Relaxed structures from a DFT study of F on O's site at the I1 stacking fault on (0001) in ZnO (P63mc)

They can include metastable forms and reference structures, such as a clean host or a free molecule. Learned potentials proposed many of the starting structures, and made any amorphous part.

A guest at one site (FO107Zn108, charge +1), relaxed in r2SCAN:
216
Lattice="9.7068 -5.6042 0 0 11.2085 0 -1.6178 0.934 23.4646" pbc="T T T"
Zn 4.854 -2.803 0
Zn 8.09 -2.803 0.003
Zn 0 0 0.003
Zn 3.236 -0.001 0.003
Zn 6.472 -0.001 0
Zn 1.617 2.802 0.006
Zn 4.853 2.801 0.003
Zn 8.089 2.801 0
Zn 0.001 5.603 0.003
Zn 3.235 5.603 0.003
Zn 6.471 5.604 0
Zn 1.618 8.405 0
O 4.853 -2.803 1.977
O 8.091 -2.804 1.981
O 0 0.002 1.981
O 3.236 0.001 1.981
O 6.472 -0.001 1.977
O 1.617 2.802 1.984
O 4.852 2.801 1.981
O 8.089 2.801 1.977
O 0.002 5.603 1.981
O 3.234 5.603 1.981
O 6.471 5.603 1.977
O 1.618 8.406 1.977
Zn 1.618 -0.935 2.599
Zn 4.854 -0.935 2.598
Zn 8.089 -0.935 2.599
Zn 0.001 1.868 2.608
Zn 3.234 1.868 2.607
Zn 6.471 1.867 2.598
Zn 1.618 4.668 2.608
Zn 4.853 4.67 2.599
Zn 8.088 4.669 2.598
Zn 0 7.472 2.599
Zn 3.235 7.472 2.598
Zn 6.471 7.471 2.599
O 6.471 -3.737 4.58
O 1.618 -0.935 4.581
O 4.854 -0.934 4.58
O 8.088 -0.934 4.581
O 0.002 1.869 4.593
O 3.233 1.869 4.592
O 6.471 1.868 4.58
O 1.618 4.667 4.593
O 4.854 4.67 4.581
O 8.088 4.67 4.58
O 0 7.473 4.58
O 3.235 7.473 4.58
Zn 4.853 -2.802 5.196
Zn 8.085 -2.801 5.195
Zn 3.236 -0.004 5.195
Zn 6.47 0 5.196
Zn 1.618 2.802 5.214
Zn 4.857 2.804 5.195
Zn 8.089 2.802 5.196
Zn -0.004 5.607 5.195
Zn 3.239 5.607 5.195
Zn 6.472 5.604 5.196
Zn 1.618 8.406 5.196
Zn -0.001 11.204 5.195
O 4.853 -2.802 7.18
O 8.082 -2.8 7.183
O 3.236 -0.006 7.183
O 6.47 0 7.181
O 1.617 2.803 7.216
O 4.858 2.804 7.183
O 8.088 2.803 7.18
O -0.006 5.609 7.183
O 3.239 5.609 7.183
O 6.47 5.605 7.181
O 1.617 8.406 7.181
O -0.002 11.203 7.183
Zn 4.857 -0.937 7.795
Zn 8.085 -0.932 7.796
Zn -0.02 1.857 7.776
Zn 3.254 1.857 7.777
Zn 6.475 1.866 7.795
Zn 1.617 4.693 7.777
Zn 4.856 4.672 7.797
Zn 8.083 4.667 7.795
Zn -0.001 7.479 7.795
Zn 3.235 7.478 7.795
Zn 6.465 7.47 7.795
Zn 1.617 10.271 7.796
O 1.617 -0.929 9.784
O 4.858 -0.933 9.782
O 8.092 -0.935 9.784
O -0.01 1.864 9.788
O 3.244 1.864 9.788
O 6.473 1.865 9.782
O 1.617 4.682 9.788
O 4.849 4.669 9.784
O 8.084 4.671 9.781
O 0.002 7.478 9.782
O 3.232 7.477 9.782
O 6.468 7.469 9.781
Zn 1.617 2.803 10.18
Zn 4.853 -2.801 10.395
Zn 8.073 -2.799 10.396
Zn 3.241 -0.013 10.396
Zn 6.473 0 10.405
Zn 4.868 2.805 10.396
Zn 8.088 2.803 10.395
Zn -0.01 5.617 10.396
Zn 3.244 5.617 10.396
Zn 6.468 5.604 10.405
Zn 1.617 8.41 10.405
Zn -0.007 11.196 10.396
O 4.853 -2.803 12.384
O 8.088 -2.813 12.387
O 3.245 0.004 12.387
O 6.479 -0.005 12.393
F 1.616 2.8 12.404
O 4.854 2.791 12.387
O 8.088 2.802 12.384
O 0.009 5.61 12.387
O 3.226 5.609 12.387
O 6.463 5.599 12.393
O 1.618 8.416 12.393
O -0.01 11.213 12.387
Zn 6.454 -1.87 13.028
Zn 4.869 0.925 13.037
Zn 8.082 0.949 13.028
Zn 6.487 3.735 13.028
Zn 8.073 6.529 13.037
Zn 1.618 6.556 13.037
Zn 4.86 6.552 13.028
Zn -0.01 9.326 13.029
Zn 3.245 9.326 13.029
Zn 1.618 0.748 13.092
Zn -0.159 3.827 13.09
Zn 3.393 3.826 13.091
O 3.236 -1.864 14.999
O 6.476 -1.873 14.999
O 1.618 0.937 15.009
O 4.854 0.932 15.005
O 8.094 0.93 14.999
O 0.004 3.733 15.008
O 3.232 3.732 15.008
O 6.466 3.732 14.999
O 1.618 6.538 15.005
O 4.848 6.534 14.999
O 8.088 6.536 15.005
O -0.001 9.344 14.999
Zn 6.476 -0.004 15.646
Zn 8.089 2.801 15.645
Zn 6.467 5.6 15.646
Zn 1.618 8.41 15.646
Zn 4.854 8.404 15.645
Zn 8.079 -2.812 15.663
Zn 3.249 -0.006 15.664
Zn 1.618 2.801 15.66
Zn 4.863 2.792 15.663
Zn 0.003 5.616 15.663
Zn 3.233 5.616 15.663
Zn -0.013 11.203 15.663
O 4.854 -2.803 17.612
O 8.091 -2.803 17.622
O 0.001 0 17.623
O 3.236 0 17.623
O 6.472 -0.001 17.613
O 1.618 2.801 17.618
O 4.853 2.801 17.623
O 8.09 2.801 17.612
O 0.001 5.602 17.622
O 3.236 5.602 17.622
O 6.472 5.603 17.613
O 1.618 8.406 17.613
Zn 6.47 -1.868 18.259
Zn 1.618 0.933 18.266
Zn 4.857 0.931 18.263
Zn 8.087 0.934 18.259
Zn 0.001 3.735 18.266
Zn 3.236 3.735 18.266
Zn 6.474 3.736 18.259
Zn 1.618 6.541 18.263
Zn 4.856 6.538 18.26
Zn 8.087 6.536 18.263
Zn 0.001 9.337 18.26
Zn 3.236 9.336 18.26
O 6.471 -1.869 20.227
O 1.618 0.934 20.232
O 4.854 0.932 20.231
O 8.089 0.933 20.227
O 0 3.735 20.232
O 3.235 3.735 20.232
O 6.471 3.735 20.228
O 1.617 6.537 20.23
O 4.853 6.537 20.228
O 8.088 6.537 20.23
O 0 9.339 20.228
O 3.236 9.339 20.228
Zn 4.854 -2.803 20.864
Zn 8.088 -2.803 20.866
Zn 3.236 -0.002 20.865
Zn 6.472 -0.002 20.866
Zn 1.617 2.801 20.87
Zn 4.854 2.801 20.865
Zn 8.089 2.8 20.864
Zn -0.001 5.604 20.866
Zn 3.236 5.604 20.866
Zn 6.47 5.603 20.865
Zn 1.618 8.406 20.865
Zn -0.001 11.207 20.866
O 4.854 -2.803 22.837
O 8.09 -2.803 22.838
O 0 0 22.838
O 3.235 -0.001 22.838
O 6.472 -0.001 22.838
O 1.617 2.802 22.841
O 4.853 2.802 22.838
O 8.089 2.8 22.837
O 0 5.603 22.838
O 3.235 5.603 22.838
O 6.472 5.604 22.838
O 1.618 8.405 22.838

A guest at one site (FO107Zn108, charge +1), relaxed in r2SCAN:
216
Lattice="9.7068 -5.6042 0 0 11.2085 0 -1.6178 0.934 23.4646" pbc="T T T"
Zn 3.236 0.002 0.002
Zn 1.62 2.802 0.002
Zn 4.852 2.802 0.002
O 4.853 -2.802 1.974
O 8.089 -2.802 1.974
O -0.001 0 1.975
O 3.235 0.004 1.987
O 6.471 0 1.975
O 1.621 2.801 1.987
O 4.85 2.8 1.987
O 8.088 2.802 1.973
O 0 5.604 1.974
O 3.235 5.605 1.975
O 6.471 5.604 1.973
O 1.617 8.407 1.974
Zn 6.471 -3.736 2.588
Zn 4.856 -0.936 2.59
Zn 8.09 -0.934 2.589
Zn -0.003 1.867 2.59
Zn 3.235 1.868 2.613
Zn 6.474 1.867 2.59
Zn 1.617 4.674 2.59
Zn 4.853 4.674 2.59
Zn 8.088 4.67 2.589
Zn 0 7.473 2.588
Zn 3.235 7.474 2.589
Zn 1.615 10.273 2.59
O 6.47 -3.736 4.573
O 4.856 -0.936 4.578
O 8.09 -0.935 4.574
O -0.005 1.867 4.578
O 3.235 1.868 4.615
O 6.474 1.866 4.578
O 1.616 4.675 4.578
O 4.853 4.675 4.578
O 8.087 4.67 4.574
O -0.001 7.473 4.573
O 3.235 7.474 4.574
O 1.613 10.272 4.578
Zn 8.083 -2.8 5.188
Zn 3.235 -0.022 5.177
Zn 6.475 -0.002 5.188
Zn 1.598 2.813 5.177
Zn 4.872 2.813 5.177
Zn 8.093 2.804 5.188
Zn -0.005 5.608 5.188
Zn 3.235 5.61 5.188
Zn 6.474 5.608 5.188
Zn 1.616 8.402 5.188
Zn 4.853 8.402 5.188
Zn -0.006 11.206 5.188
O 8.086 -2.801 7.175
O 3.234 -0.01 7.191
O 6.472 -0.001 7.176
O 1.607 2.808 7.191
O 4.861 2.808 7.191
O 8.089 2.804 7.175
O -0.003 5.605 7.175
O 3.234 5.607 7.176
O 6.471 5.605 7.175
O 1.617 8.405 7.175
O 4.851 8.405 7.175
O -0.004 11.207 7.176
Zn 3.234 1.868 7.586
Zn 6.47 -3.736 7.788
Zn 4.866 -0.944 7.789
Zn 8.09 -0.936 7.795
Zn -0.017 1.861 7.789
Zn 6.486 1.86 7.789
Zn 1.615 4.688 7.789
Zn 4.853 4.688 7.789
Zn 8.085 4.669 7.795
Zn -0.002 7.473 7.788
Zn 3.234 7.476 7.795
Zn 1.602 10.265 7.789
O 6.47 -3.736 9.771
O 4.863 -0.929 9.775
O 8.097 -0.94 9.778
O -0.002 1.856 9.775
F 3.234 1.868 9.789
O 6.471 1.856 9.775
O 1.626 4.677 9.775
O 4.842 4.677 9.775
O 8.078 4.665 9.778
O -0.001 7.472 9.772
O 3.234 7.483 9.778
O 1.605 10.279 9.775
Zn 8.072 -2.803 10.416
Zn 6.488 -0.011 10.424
Zn 8.104 2.801 10.416
Zn -0.009 5.618 10.416
Zn 3.234 5.625 10.424
Zn 6.477 5.618 10.416
Zn 1.608 8.393 10.416
Zn 4.861 8.393 10.416
Zn -0.02 11.198 10.424
Zn 3.234 -0.184 10.475
Zn 1.458 2.894 10.475
Zn 5.011 2.894 10.475
O 4.852 -2.797 12.391
O 8.093 -2.806 12.391
O 3.234 0.007 12.397
O 6.473 -0.003 12.395
O 1.624 2.797 12.396
O 4.845 2.797 12.396
O 8.082 2.798 12.391
O 0.004 5.6 12.391
O 3.234 5.606 12.395
O 6.464 5.599 12.391
O 1.617 8.412 12.391
O -0.004 11.206 12.395
Zn 6.474 -1.873 13.041
Zn 1.605 0.926 13.049
Zn 4.864 0.926 13.05
Zn 8.093 0.931 13.041
Zn 3.234 3.748 13.049
Zn 1.616 6.542 13.041
Zn 4.853 6.542 13.041
Zn 8.083 6.535 13.041
Zn -0.005 9.336 13.041
Zn -0.011 3.741 13.056
Zn 6.48 3.741 13.057
Zn 3.234 9.328 13.057
O 3.235 -1.867 15.014
O 6.472 -1.869 15.007
O 1.618 0.933 15.01
O 4.853 0.933 15.01
O 8.09 0.932 15.007
O 0.001 3.734 15.014
O 3.235 3.735 15.01
O 6.469 3.734 15.014
O 1.618 6.539 15.007
O 4.853 6.539 15.007
O 8.088 6.536 15.007
O -0.002 9.339 15.007
Zn 4.856 -2.803 15.654
Zn 8.088 -2.805 15.654
Zn 3.235 0.001 15.657
Zn 6.473 -0.002 15.652
Zn 1.619 2.8 15.657
Zn 4.851 2.8 15.657
Zn 8.09 2.799 15.654
Zn 0.001 5.606 15.654
Zn 3.235 5.606 15.652
Zn 6.47 5.606 15.654
Zn 1.615 8.405 15.654
Zn -0.003 11.206 15.652
O 4.854 -2.802 17.622
O 8.09 -2.803 17.622
O 0.001 0 17.62
O 3.236 0 17.624
O 6.471 0 17.621
O 1.619 2.801 17.623
O 4.853 2.801 17.624
O 8.089 2.801 17.622
O 0.001 5.604 17.621
O 3.236 5.604 17.62
O 6.472 5.604 17.622
O 1.618 8.406 17.622
Zn 8.09 -4.671 18.259
Zn 3.236 -1.869 18.258
Zn 6.472 -1.868 18.258
Zn 1.617 0.934 18.26
Zn 4.854 0.933 18.26
Zn 8.09 0.933 18.258
Zn 0 3.736 18.259
Zn 3.236 3.737 18.26
Zn 6.472 3.736 18.258
Zn 1.618 6.538 18.259
Zn 4.853 6.538 18.258
Zn 0 9.341 18.258
O 8.09 -4.67 20.231
O 3.236 -1.867 20.231
O 6.473 -1.869 20.231
O 1.618 0.935 20.232
O 4.854 0.934 20.232
O 8.09 0.933 20.231
O 0.001 3.735 20.231
O 3.235 3.736 20.232
O 6.471 3.736 20.231
O 1.619 6.537 20.231
O 4.853 6.538 20.231
O 0.001 9.341 20.231
Zn 4.854 -2.802 20.858
Zn 8.091 -2.802 20.861
Zn 0.001 0 20.862
Zn 3.235 0 20.862
Zn 6.472 0 20.859
Zn 1.618 2.802 20.864
Zn 4.853 2.802 20.862
Zn 8.09 2.802 20.858
Zn 0.001 5.603 20.861
Zn 3.236 5.603 20.862
Zn 6.472 5.604 20.858
Zn 1.618 8.406 20.858
O 4.854 -2.802 22.835
O 8.092 -2.801 22.839
O 0.002 0.002 22.839
O 3.234 0.002 22.839
O 6.471 0.001 22.836
O 1.618 2.802 22.842
O 4.852 2.803 22.839
O 8.089 2.802 22.835
O 0.001 5.602 22.839
O 3.236 5.602 22.839
O 6.472 5.605 22.835
O 1.618 8.406 22.835
Zn 3.236 -1.868 23.456
Zn 6.472 -1.868 23.456
Zn -1.617 0.934 23.458
Zn 4.854 0.934 23.458
Zn 6.472 3.737 23.456
Zn -1.617 6.539 23.456
Zn 1.618 6.538 23.458
Zn 4.854 6.539 23.456
Zn 0 9.34 23.456

A guest at one site (FO107Zn108, charge +1), relaxed in r2SCAN:
216
Lattice="9.7068 -5.6042 0 0 11.2085 0 -1.6178 0.934 23.4646" pbc="T T T"
Zn 4.853 -2.802 0.007
Zn 8.088 -2.801 0.007
Zn -0.001 0.001 0.008
Zn 3.235 0.001 0.012
Zn 6.472 0.001 0.007
Zn 1.617 2.803 0.008
Zn 4.853 2.803 0.007
Zn 8.089 2.803 0.007
Zn 0 5.605 0.006
Zn 3.235 5.604 0.007
Zn 6.471 5.605 0.006
Zn 1.617 8.406 0.007
O 4.854 -2.802 1.979
O 8.09 -2.802 1.979
O 0 0.001 1.98
O 3.235 0.001 1.983
O 6.471 0 1.979
O 1.618 2.802 1.98
O 4.853 2.802 1.979
O 8.089 2.803 1.979
O 0 5.605 1.979
O 3.235 5.604 1.979
O 6.471 5.604 1.979
O 1.618 8.407 1.979
Zn 6.472 -3.736 2.608
Zn 1.617 -0.934 2.611
Zn 4.853 -0.934 2.609
Zn 8.089 -0.934 2.608
Zn 0 1.868 2.61
Zn 3.235 1.869 2.611
Zn 6.471 1.869 2.607
Zn 1.618 4.67 2.609
Zn 4.853 4.67 2.608
Zn 8.089 4.671 2.609
Zn 0 7.473 2.608
Zn 3.235 7.473 2.607
O 6.473 -3.736 4.584
O 1.618 -0.933 4.588
O 4.853 -0.933 4.587
O 8.09 -0.935 4.584
O 0.002 1.868 4.588
O 3.235 1.868 4.588
O 6.471 1.869 4.584
O 1.619 4.669 4.586
O 4.854 4.67 4.585
O 8.091 4.671 4.586
O 0.001 7.473 4.584
O 3.236 7.473 4.584
Zn 4.854 -2.803 5.205
Zn 8.09 -2.802 5.208
Zn 0.001 0 5.212
Zn 3.236 0 5.211
Zn 6.473 0 5.205
Zn 1.618 2.802 5.212
Zn 4.854 2.802 5.208
Zn 8.09 2.802 5.205
Zn 0.001 5.605 5.205
Zn 3.237 5.605 5.205
Zn 6.472 5.604 5.205
Zn 1.619 8.407 5.208
O 4.856 -2.803 7.186
O 8.093 -2.804 7.19
O 0.002 0 7.195
O 3.237 0 7.195
O 6.474 -0.001 7.186
O 1.619 2.802 7.195
O 4.853 2.801 7.19
O 8.089 2.801 7.186
O 0.002 5.605 7.186
O 3.237 5.605 7.186
O 6.472 5.603 7.186
O 1.619 8.408 7.19
Zn 6.473 -3.738 7.802
Zn 1.619 -0.935 7.809
Zn 4.859 -0.937 7.8
Zn 8.092 -0.934 7.802
Zn 0.001 1.868 7.809
Zn 3.238 1.868 7.809
Zn 6.472 1.867 7.802
Zn 1.62 4.674 7.8
Zn 4.854 4.67 7.802
Zn 8.087 4.668 7.8
Zn 0.001 7.473 7.802
Zn 3.238 7.473 7.802
O 6.476 -3.74 9.787
O 1.62 -0.931 9.801
O 4.862 -0.939 9.787
O 8.094 -0.936 9.787
O 0.005 1.865 9.801
O 3.234 1.865 9.801
O 6.471 1.865 9.787
O 1.62 4.677 9.787
O 4.852 4.669 9.787
O 8.085 4.665 9.787
O 0.001 7.475 9.787
O 3.239 7.475 9.787
Zn 8.088 -2.801 10.402
Zn 3.252 -0.009 10.389
Zn 6.479 -0.002 10.402
Zn 1.62 2.818 10.39
Zn 4.858 2.803 10.402
Zn 8.087 2.797 10.402
Zn 0 5.609 10.402
Zn 3.239 5.609 10.402
Zn 6.468 5.602 10.402
Zn 1.62 8.402 10.402
Zn 4.859 8.401 10.402
Zn -0.013 11.199 10.39
O 4.856 -2.804 12.394
O 8.088 -2.803 12.395
O 3.244 -0.006 12.41
O 6.473 -0.003 12.394
O 1.619 2.808 12.41
O 4.857 2.802 12.395
O 8.089 2.8 12.394
O 0.003 5.603 12.394
O 3.236 5.604 12.394
O 6.472 5.601 12.394
O 1.619 8.401 12.395
O -0.006 11.203 12.41
Zn 1.619 0.932 12.817
Zn 6.47 -1.868 13.016
Zn 4.87 0.94 13.008
Zn 8.091 0.932 13.006
Zn -0.013 3.743 13.008
Zn 3.252 3.744 13.008
Zn 6.475 3.736 13.016
Zn 1.619 6.533 13.016
Zn 4.855 6.536 13.006
Zn 8.075 6.544 13.008
Zn 0.001 9.321 13.008
Zn 3.238 9.321 13.008
O 8.088 -4.659 14.994
O 6.463 -1.864 14.999
F 1.618 0.933 15.01
O 4.855 0.945 14.994
O 8.089 0.933 14.99
O -0.011 3.73 14.994
O 3.247 3.73 14.994
O 6.481 3.74 14.999
O 1.618 6.527 14.999
O 4.854 6.537 14.99
O 0.01 9.332 14.994
O 3.226 9.332 14.994
Zn 8.072 -2.793 15.644
Zn 6.488 0 15.633
Zn 4.871 2.811 15.644
Zn 8.083 2.786 15.633
Zn -0.009 5.616 15.633
Zn 3.245 5.616 15.633
Zn 6.455 5.605 15.633
Zn 1.618 8.386 15.644
Zn 4.86 8.39 15.633
Zn 3.396 -0.093 15.694
Zn 1.618 2.985 15.694
Zn -0.16 11.115 15.695
O 4.848 -2.8 17.604
O 8.088 -2.802 17.611
O 0.004 0.002 17.613
O 3.231 0.002 17.612
O 6.466 0.003 17.604
O 1.618 2.797 17.613
O 4.854 2.802 17.611
O 8.094 2.804 17.604
O -0.001 5.598 17.604
O 3.236 5.598 17.604
O 6.475 5.607 17.604
O 1.617 8.405 17.611
Zn 8.079 -4.662 18.268
Zn 6.466 -1.865 18.252
Zn 1.617 0.934 18.264
Zn 4.863 0.943 18.268
Zn 8.089 0.934 18.251
Zn -0.013 3.74 18.268
Zn 3.248 3.74 18.268
Zn 6.476 3.739 18.252
Zn 1.617 6.532 18.252
Zn 4.853 6.538 18.251
Zn 0.002 9.327 18.268
Zn 3.233 9.327 18.268
O 8.089 -4.67 20.228
O 3.234 -1.866 20.228
O 6.47 -1.867 20.219
O 1.617 0.934 20.223
O 4.851 0.934 20.228
O 8.088 0.934 20.218
O 0 3.735 20.228
O 3.234 3.735 20.228
O 6.471 3.737 20.219
O 1.617 6.538 20.219
O 4.852 6.539 20.218
O 0 9.342 20.228
Zn 4.855 -2.803 20.865
Zn 8.085 -2.8 20.869
Zn -0.001 0.001 20.872
Zn 3.234 0 20.872
Zn 6.473 -0.001 20.865
Zn 1.617 2.802 20.872
Zn 4.856 2.804 20.869
Zn 8.086 2.801 20.865
Zn -0.001 5.607 20.865
Zn 3.235 5.607 20.865
Zn 6.468 5.603 20.865
Zn 1.617 8.403 20.869
O 4.853 -2.802 22.834
O 8.088 -2.801 22.836
O 0 0.001 22.838
O 3.234 0.001 22.838
O 6.471 0.001 22.834
O 1.617 2.802 22.838
O 4.853 2.803 22.836
O 8.088 2.803 22.834
O -0.001 5.605 22.833
O 3.235 5.605 22.833
O 6.471 5.605 22.833
O 1.617 8.406 22.836

A guest at one site (FO107Zn108, charge +1), relaxed in r2SCAN:
216
Lattice="9.7068 -5.6042 0 0 11.2085 0 -1.6178 0.934 23.4646" pbc="T T T"
Zn 1.618 2.803 0.007
O 4.854 -2.801 1.967
O 8.086 -2.799 1.972
O 3.237 -0.004 1.972
O 6.47 0.002 1.967
O 1.619 2.803 2.009
O 4.858 2.805 1.972
O 8.09 2.803 1.967
O -0.003 5.608 1.972
O 3.24 5.608 1.972
O 6.473 5.606 1.967
O 1.619 8.406 1.967
O 0 11.205 1.972
Zn 4.858 -0.936 2.582
Zn 8.085 -0.93 2.582
Zn -0.019 1.858 2.571
Zn 3.256 1.858 2.571
Zn 6.477 1.867 2.582
Zn 1.619 4.694 2.571
Zn 4.859 4.674 2.582
Zn 8.086 4.668 2.582
Zn 0 7.479 2.582
Zn 3.237 7.479 2.582
Zn 6.467 7.471 2.582
Zn 1.619 10.27 2.582
O 6.471 -3.737 4.568
O 1.619 -0.935 4.569
O 4.856 -0.933 4.568
O 8.088 -0.932 4.569
O -0.008 1.864 4.585
O 3.246 1.864 4.585
O 6.473 1.867 4.568
O 1.619 4.682 4.585
O 4.856 4.672 4.569
O 8.088 4.671 4.568
O 0.002 7.475 4.568
O 3.235 7.475 4.568
Zn 1.619 2.803 4.978
Zn 4.854 -2.801 5.18
Zn 8.074 -2.793 5.182
Zn 3.238 -0.017 5.182
Zn 6.47 0.003 5.19
Zn 4.87 2.811 5.182
Zn 8.09 2.803 5.18
Zn -0.014 5.615 5.182
Zn 3.251 5.615 5.182
Zn 6.474 5.607 5.19
Zn 1.619 8.405 5.19
Zn 0 11.192 5.182
O 4.854 -2.802 7.163
O 8.089 -2.789 7.168
O 0.011 -0.006 7.168
O 3.226 -0.006 7.168
O 6.463 0.006 7.173
F 1.618 2.802 7.182
O 4.855 2.815 7.168
O 8.09 2.803 7.163
O -0.011 5.599 7.168
O 3.248 5.599 7.168
O 6.481 5.61 7.173
O 1.618 8.396 7.173
Zn 4.86 -0.948 7.807
Zn 8.072 -0.923 7.818
Zn 6.488 1.87 7.807
Zn 4.871 4.681 7.818
Zn 8.083 4.656 7.807
Zn -0.009 7.486 7.807
Zn 3.246 7.486 7.807
Zn 6.456 7.475 7.807
Zn 1.618 10.255 7.818
Zn -0.158 1.777 7.868
Zn 3.395 1.777 7.867
Zn 1.619 4.854 7.867
O 6.476 -3.734 9.778
O 4.848 -0.932 9.778
O 8.088 -0.934 9.785
O 0.004 1.87 9.786
O 3.231 1.87 9.786
O 6.467 1.871 9.778
O 1.618 4.665 9.785
O 4.854 4.67 9.785
O 8.094 4.672 9.778
O 0 7.466 9.778
O 3.236 7.466 9.778
O 1.618 10.273 9.785
Zn 4.853 -2.803 10.425
Zn 8.079 -2.794 10.443
Zn 3.233 -0.013 10.443
Zn 6.466 0.003 10.426
Zn 1.618 2.802 10.44
Zn 4.863 2.81 10.444
Zn 8.089 2.802 10.425
Zn -0.012 5.608 10.443
Zn 3.248 5.608 10.443
Zn 6.477 5.607 10.427
Zn 1.618 8.4 10.427
Zn 0.003 11.195 10.443
O 8.09 -2.803 12.407
O 0 0 12.407
O 3.235 0 12.407
O 6.47 -0.001 12.398
O 1.617 2.801 12.402
O 4.851 2.801 12.407
O 8.089 2.801 12.397
O 0 5.602 12.407
O 3.234 5.602 12.407
O 6.471 5.603 12.399
O 1.617 8.405 12.399
O 4.853 8.405 12.397
Zn 6.468 -1.868 13.045
Zn 4.855 0.931 13.049
Zn 8.086 0.934 13.045
Zn 6.473 3.737 13.045
Zn 1.617 6.54 13.049
Zn 4.855 6.539 13.045
Zn 8.086 6.536 13.048
Zn -0.001 9.337 13.045
Zn 3.235 9.337 13.045
Zn 1.617 0.933 13.052
Zn -0.001 3.735 13.052
Zn 3.235 3.735 13.052
O 6.47 -1.869 15.013
O 1.617 0.934 15.018
O 4.853 0.932 15.017
O 8.088 0.933 15.013
O 0 3.735 15.018
O 3.234 3.735 15.019
O 6.471 3.735 15.014
O 1.617 6.537 15.016
O 4.852 6.537 15.014
O 8.088 6.537 15.016
O -0.001 9.339 15.014
O 3.235 9.339 15.014
Zn 8.087 -2.803 15.653
Zn 3.235 -0.002 15.652
Zn 6.471 -0.002 15.652
Zn 1.616 2.801 15.657
Zn 4.853 2.801 15.652
Zn 8.088 2.8 15.651
Zn -0.001 5.604 15.653
Zn 3.235 5.604 15.653
Zn 6.47 5.603 15.652
Zn 1.617 8.406 15.652
Zn 4.853 8.405 15.651
Zn -0.002 11.207 15.653
O 4.854 -2.802 17.624
O 8.089 -2.802 17.625
O -0.001 0 17.625
O 3.234 0 17.625
O 6.472 -0.001 17.625
O 1.616 2.802 17.628
O 4.852 2.802 17.625
O 8.089 2.8 17.624
O -0.001 5.603 17.625
O 3.235 5.603 17.625
O 6.471 5.604 17.624
O 1.617 8.405 17.624
Zn 8.089 -4.67 18.255
Zn 6.472 -1.869 18.255
Zn 1.617 0.934 18.256
Zn 4.853 0.933 18.252
Zn 8.089 0.933 18.255
Zn -0.001 3.736 18.258
Zn 3.235 3.735 18.256
Zn 6.471 3.735 18.252
Zn 1.616 6.537 18.255
Zn 4.853 6.538 18.252
Zn -0.001 9.34 18.252
Zn 3.235 9.339 18.252
O 8.089 -4.668 20.233
O 3.236 -1.868 20.229
O 6.473 -1.869 20.233
O 1.618 0.936 20.233
O 4.854 0.933 20.229
O 8.091 0.933 20.233
O 0 3.736 20.236
O 3.233 3.735 20.233
O 6.471 3.736 20.229
O 1.615 6.537 20.233
O 4.853 6.538 20.229
O 0 9.341 20.229
Zn 4.853 -2.802 20.85
Zn 8.09 -2.801 20.861
Zn 0 0 20.852
Zn 3.236 0 20.85
Zn 6.471 0 20.852
Zn 1.616 2.803 20.861
Zn 4.854 2.802 20.85
Zn 8.089 2.802 20.85
Zn 0 5.602 20.861
Zn 3.235 5.604 20.852
Zn 6.471 5.604 20.85
Zn 1.618 8.406 20.85
O 4.854 -2.801 22.832
O 8.093 -2.8 22.846
O 0 0 22.834
O 3.236 0.001 22.832
O 6.471 0.001 22.834
O 1.615 2.805 22.846
O 4.854 2.803 22.832
O 8.089 2.802 22.832
O 0.001 5.601 22.846
O 3.237 5.605 22.834
O 6.472 5.605 22.832
O 1.619 8.407 22.832
Zn 3.236 -1.867 23.447
Zn 6.469 -1.866 23.449
Zn 1.619 0.931 23.448
Zn 4.853 0.935 23.447
Zn 8.087 0.937 23.449
Zn 3.239 3.738 23.448
Zn 6.472 3.737 23.447
Zn 1.621 6.541 23.448
Zn 4.855 6.54 23.447
Zn 0.001 9.34 23.447
Zn -1.618 12.14 23.448
